Relaxed surfaces of Ta3Ru2O10 (P42/mnm)

Miller indices refer to the conventional cell with roughly a = 4.8 Å, c = 14.8 Å. A slab's termination, or an adsorbate's site, needn't be the most stable one. Unless it was free, the lattice is the bulk crystal's, which may come from another functional.

A (110) slab (80 O, 16 Ru and 24 Ta atoms, net moment 8 μB), relaxed in r2SCAN:
120
Lattice="6.7845 0 0 0 14.7353 0 0 0 27.923" pbc="T T F"
O 0 2.952 7.352
O 0 5.918 7.404
O 0 8.818 7.404
O 0 11.783 7.352
O 0 0 7.604
Ta 0 7.368 8.493
Ta 0 1.634 8.612
Ta 0 13.101 8.612
O 2.058 1.386 8.734
O 4.727 1.386 8.734
O 2.141 7.368 8.699
O 4.644 7.368 8.699
O 2.058 13.35 8.734
O 4.727 13.35 8.734
Ru 0 4.402 8.791
O 1.975 4.513 8.793
O 4.809 4.513 8.793
O 1.975 10.222 8.793
O 4.809 10.222 8.793
Ru 0 10.333 8.791
Ru 3.392 3.031 8.911
Ru 3.392 11.704 8.911
Ta 3.392 0 9.148
Ta 3.392 5.762 9.108
Ta 3.392 8.973 9.108
O 0 0 10.237
O 0 2.86 10.161
O 0 5.984 10.162
O 0 8.751 10.162
O 0 11.875 10.161
O 3.392 2.856 10.872
O 3.392 5.938 10.943
O 3.392 8.797 10.943
O 3.392 11.879 10.872
O 3.392 0 10.994
Ta 0 0 12.1
Ru 0 2.983 12.145
Ta 0 5.729 12.063
Ta 0 9.007 12.063
Ru 0 11.752 12.145
O 1.408 4.463 12.204
O 5.377 4.463 12.204
O 1.367 7.368 12.249
O 5.417 7.368 12.249
O 1.408 10.273 12.204
O 5.377 10.273 12.204
O 1.397 1.411 12.283
O 5.387 1.411 12.283
Ru 3.392 4.343 12.307
Ru 3.392 10.392 12.307
O 1.397 13.324 12.283
O 5.387 13.324 12.283
Ta 3.392 1.661 12.392
Ta 3.392 13.074 12.392
Ta 3.392 7.368 12.516
O 3.392 0 13.584
O 3.392 5.936 13.728
O 3.392 8.799 13.728
O 3.392 2.937 13.785
O 3.392 11.798 13.785
O 0 2.937 14.137
O 0 11.798 14.137
O 0 5.936 14.195
O 0 8.799 14.195
O 0 0 14.339
Ta 0 7.368 15.407
Ta 0 1.661 15.531
Ta 0 13.074 15.531
O 1.995 1.411 15.639
O 4.79 1.411 15.639
Ru 0 4.343 15.616
Ru 0 10.392 15.616
O 1.995 13.324 15.639
O 4.79 13.324 15.639
O 1.985 4.463 15.719
O 4.8 4.463 15.719
O 2.025 7.368 15.674
O 4.759 7.368 15.674
O 1.985 10.273 15.719
O 4.8 10.273 15.719
Ta 3.392 0 15.823
Ru 3.392 2.983 15.778
Ru 3.392 11.752 15.778
Ta 3.392 5.729 15.86
Ta 3.392 9.007 15.86
O 0 0 16.929
O 0 5.938 16.98
O 0 8.797 16.98
O 0 2.856 17.051
O 0 11.879 17.051
O 3.392 0 17.686
O 3.392 2.86 17.762
O 3.392 5.984 17.761
O 3.392 8.751 17.761
O 3.392 11.875 17.762
Ta 0 0 18.775
Ta 0 5.762 18.815
Ta 0 8.973 18.815
Ru 0 3.031 19.012
Ru 0 11.704 19.012
Ru 3.392 4.402 19.132
O 1.417 4.513 19.13
O 5.367 4.513 19.13
O 1.417 10.222 19.13
O 5.367 10.222 19.13
Ru 3.392 10.333 19.132
O 1.335 1.386 19.189
O 5.45 1.386 19.189
O 1.251 7.368 19.224
O 5.533 7.368 19.224
O 1.335 13.35 19.189
O 5.45 13.35 19.189
Ta 3.392 1.634 19.311
Ta 3.392 13.101 19.311
Ta 3.392 7.368 19.43
O 3.392 0 20.319
O 3.392 5.918 20.519
O 3.392 8.818 20.519
O 3.392 2.952 20.571
O 3.392 11.783 20.571

A (103) slab (60 O, 12 Ru and 18 Ta atoms, net moment 14 μB), relaxed in r2SCAN:
90
Lattice="4.7973 0 0 0 20.5976 0 0 0 25.1399" pbc="T T F"
O 0.837 0.322 7.528
O 1.562 10.621 7.528
O 1.404 7.438 7.824
O 0.995 17.737 7.824
O 3.784 8.303 7.957
O 3.412 18.602 7.957
O 1.442 3.688 8.233
O 0.957 13.986 8.233
Ru 1.617 1.809 8.544
Ta 2.232 9.19 8.523
Ru 0.782 12.108 8.544
Ta 0.166 19.489 8.523
O 3.756 5.449 8.789
O 3.44 15.748 8.789
Ta 0.019 7.043 8.996
Ta 2.379 17.342 8.996
O 3.263 2.572 9.557
O 3.933 12.871 9.557
Ta 2.454 4.365 9.7
Ta 4.742 14.664 9.7
O 0.85 8.764 9.767
O 1.549 19.063 9.767
O 3.21 10.18 9.923
O 3.986 20.479 9.923
O 1.389 6.038 10.198
O 1.009 16.337 10.198
Ru 0.132 1.638 10.351
Ru 2.267 11.937 10.351
O 3.626 7.557 10.717
O 3.57 17.856 10.717
O 0.967 3.487 10.903
O 1.432 13.786 10.903
Ru 4.569 9.348 11.28
Ru 2.627 19.646 11.28
O 1.486 0.768 11.536
O 3.334 4.849 11.534
O 0.912 11.067 11.536
O 3.862 15.148 11.534
Ta 2.307 6.702 11.984
Ta 0.091 17.001 11.984
O 1.105 8.236 12.219
O 1.294 18.534 12.219
O 3.846 2.139 12.277
O 3.35 12.438 12.277
Ta 0 3.838 12.57
Ta 2.399 14.136 12.57
O 0.951 5.536 12.863
O 3.504 9.738 12.92
O 1.448 15.834 12.863
O 3.692 20.037 12.92
Ta 2.49 0.973 13.156
Ta 4.706 11.272 13.156
O 1.463 2.826 13.606
O 3.311 6.907 13.604
O 0.935 13.125 13.606
O 3.885 17.206 13.604
Ru 2.17 8.626 13.86
Ru 0.228 18.925 13.86
O 3.83 4.188 14.237
O 3.366 14.487 14.237
O 1.171 0.118 14.423
O 1.228 10.417 14.423
Ru 4.665 6.037 14.789
Ru 2.531 16.335 14.789
O 3.408 1.637 14.942
O 3.788 11.936 14.942
O 0.811 7.793 15.217
O 1.588 18.092 15.217
Ta 2.344 3.31 15.44
O 3.249 9.21 15.373
Ta 0.055 13.609 15.44
O 3.947 19.509 15.373
O 1.534 5.103 15.583
O 0.865 15.402 15.583
Ta 4.778 0.632 16.144
Ta 2.418 10.931 16.144
O 1.041 2.226 16.351
O 1.358 12.525 16.351
Ru 3.181 5.866 16.595
Ta 4.631 8.784 16.617
Ru 4.015 16.165 16.595
Ta 2.565 19.083 16.617
O 3.355 3.987 16.907
O 3.841 14.286 16.907
O 1.385 9.671 17.183
O 1.014 19.97 17.183
O 3.394 0.237 17.315
O 3.802 10.536 17.315
O 3.961 7.353 17.612
O 3.235 17.652 17.612
